Relaxed structures: Fm-3m Co(100) on Pmc21 AlGaN2(010) [wurtzite (10-10)]

8 cells of Co(100) on 3 of AlGaN2(010), with [011] along [001]; the film is strained by +2.7% and −4.9% in the plane and +1.2% along its normal. The learned potential PET-MAD placed the film on the substrate, for up to three pairs of terminations. DFT then relaxed up to 6 Å on each side of the interface, with the rest of the substrate held and the rest of the film rigid, and the same atoms of each slab alone.

The interface (Al24Co56Ga24N48), relaxed in r2SCAN+rVV10:
152
Lattice="0 5.0877 0 -9.4244 0 0 0 0 46.08" pbc="T T F"
N -6.283 1.965 6.864
N -3.141 1.965 6.864
N 0 1.965 6.864
Ga -6.283 0.17 7.077
Ga -3.142 0.17 7.077
Ga 0 0.17 7.077
Al -7.853 2.531 7.626
Al -4.711 2.531 7.626
Al -1.57 2.531 7.626
N -7.853 4.422 7.733
N -4.712 4.422 7.733
N -1.57 4.422 7.733
N -7.854 1.895 9.468
N -4.713 1.895 9.468
N -1.571 1.895 9.468
Al -7.854 0.012 9.552
Al -4.712 0.012 9.552
Al -1.571 0.012 9.552
Ga -6.283 2.53 10.396
Ga -3.142 2.53 10.396
Ga 0 2.53 10.396
N -6.283 4.499 10.377
N -3.142 4.499 10.377
N 0 4.499 10.377
Ga -6.283 0.002 12.235
Ga -3.141 0.002 12.235
Ga 0 0.002 12.235
N -6.283 1.963 12.264
N -3.141 1.963 12.264
N 0 1.963 12.264
Al -7.854 2.544 13.136
Al -4.712 2.544 13.136
Al -1.571 2.544 13.136
N -7.854 4.433 13.174
N -4.712 4.433 13.174
N -1.571 4.433 13.174
Al -7.854 0 14.939
Al -4.712 0 14.939
Al -1.571 0 14.939
N -7.854 1.889 14.902
N -4.712 1.889 14.902
N -1.571 1.889 14.902
Ga -6.283 2.546 15.84
Ga -3.141 2.546 15.84
Ga 0 2.546 15.84
N -6.283 4.507 15.811
N -3.141 4.507 15.811
N 0 4.507 15.811
Ga -6.283 0.002 17.67
Ga -3.141 0.002 17.67
Ga 0 0.002 17.67
N -6.283 1.963 17.699
N -3.141 1.963 17.699
N 0 1.963 17.699
Al -7.854 2.544 18.572
Al -4.712 2.544 18.572
Al -1.571 2.544 18.572
N -7.854 4.433 18.609
N -4.712 4.433 18.609
N -1.571 4.433 18.609
N -7.854 1.889 20.337
N -4.712 1.889 20.337
N -1.571 1.889 20.337
Al -7.854 0 20.374
Al -4.712 0 20.374
Al -1.571 0 20.374
N -6.283 4.507 21.246
N -3.141 4.507 21.246
N 0 4.507 21.246
Ga -6.283 2.546 21.275
Ga -3.141 2.546 21.275
Ga 0 2.546 21.275
N -6.287 1.955 23.12
N -3.137 1.955 23.12
N 0 1.954 23.117
Ga -6.285 5.085 23.105
Ga -3.139 5.084 23.105
Ga 0 5.086 23.101
Al -7.858 2.543 23.975
Al -4.712 2.543 23.972
Al -1.566 2.543 23.975
N -7.862 4.426 24.035
N -4.712 4.426 24.019
N -1.563 4.427 24.035
N -7.866 1.851 25.728
N -4.712 1.851 25.718
N -1.558 1.851 25.728
Al -7.861 5.063 25.82
Al -4.712 5.062 25.811
Al -1.564 5.063 25.82
Ga -6.292 2.532 26.629
Ga -3.132 2.532 26.629
N -6.285 4.454 26.615
N -3.14 4.454 26.616
Ga 0 2.528 26.669
N 0 4.458 26.703
Co -5.92 4.201 28.6
Co -3.505 4.201 28.6
Co -8.277 4.305 28.585
Co -1.148 4.305 28.585
Co -8.208 1.716 28.689
Co -1.217 1.716 28.689
Co -5.869 1.558 28.791
Co -3.556 1.558 28.791
Co -7.074 0.354 30.419
Co -2.351 0.354 30.419
Co 0 0.441 30.381
Co -7.066 2.944 30.399
Co -4.712 2.908 30.393
Co -2.359 2.944 30.399
Co 0 3.003 30.363
Co -4.713 0.269 30.466
Co -5.894 1.648 32.173
Co -3.531 1.648 32.173
Co -8.25 1.674 32.166
Co -1.175 1.674 32.166
Co -8.252 4.207 32.185
Co -5.896 4.167 32.199
Co -3.529 4.167 32.199
Co -1.173 4.207 32.185
Co -7.068 0.377 33.948
Co -4.712 0.377 33.948
Co -2.356 0.377 33.948
Co 0 0.377 33.948
Co -7.068 2.921 33.948
Co -4.712 2.921 33.948
Co -2.356 2.921 33.948
Co 0 2.921 33.948
Co -8.247 1.649 35.719
Co -5.891 1.649 35.719
Co -3.534 1.649 35.719
Co -1.178 1.649 35.719
Co -8.247 4.193 35.719
Co -5.891 4.193 35.719
Co -3.534 4.193 35.719
Co -1.178 4.193 35.719
Co -7.068 0.377 37.491
Co -4.712 0.377 37.491
Co -2.356 0.377 37.491
Co 0 0.377 37.491
Co -7.068 2.921 37.491
Co -4.712 2.921 37.491
Co -2.356 2.921 37.491
Co 0 2.921 37.491
Co -8.247 1.649 39.263
Co -5.891 1.649 39.263
Co -3.534 1.649 39.263
Co -1.178 1.649 39.263
Co -8.247 4.193 39.263
Co -5.891 4.193 39.263
Co -3.534 4.193 39.263
Co -1.178 4.193 39.263

The strained slab of Fm-3m Co(100) alone (Co56), relaxed in r2SCAN+rVV10:
56
Lattice="0 5.0877 0 -9.4244 0 0 0 0 24" pbc="T T F"
Co -8.247 1.65 6.731
Co -5.891 1.65 6.731
Co -3.534 1.65 6.731
Co -1.178 1.65 6.731
Co -8.247 4.194 6.731
Co -5.891 4.194 6.731
Co -3.534 4.194 6.731
Co -1.178 4.194 6.731
Co -7.068 0.378 8.45
Co -4.712 0.378 8.45
Co -2.356 0.378 8.45
Co 0 0.378 8.45
Co -7.068 2.922 8.45
Co -4.712 2.922 8.45
Co -2.356 2.922 8.45
Co 0 2.922 8.45
Co -8.247 1.65 10.235
Co -5.891 1.65 10.235
Co -3.534 1.65 10.235
Co -1.178 1.65 10.235
Co -8.247 4.194 10.235
Co -5.891 4.194 10.235
Co -3.534 4.194 10.235
Co -1.178 4.194 10.235
Co -7.068 0.378 12
Co -4.712 0.378 12
Co -2.356 0.378 12
Co 0 0.378 12
Co -7.068 2.922 12
Co -4.712 2.922 12
Co -2.356 2.922 12
Co 0 2.922 12
Co -8.247 1.65 13.772
Co -5.891 1.65 13.772
Co -3.534 1.65 13.772
Co -1.178 1.65 13.772
Co -8.247 4.194 13.772
Co -5.891 4.194 13.772
Co -3.534 4.194 13.772
Co -1.178 4.194 13.772
Co -7.068 0.378 15.543
Co -4.712 0.378 15.543
Co -2.356 0.378 15.543
Co 0 0.378 15.543
Co -7.068 2.922 15.543
Co -4.712 2.922 15.543
Co -2.356 2.922 15.543
Co 0 2.922 15.543
Co -8.247 1.65 17.315
Co -5.891 1.65 17.315
Co -3.534 1.65 17.315
Co -1.178 1.65 17.315
Co -8.247 4.194 17.315
Co -5.891 4.194 17.315
Co -3.534 4.194 17.315
Co -1.178 4.194 17.315
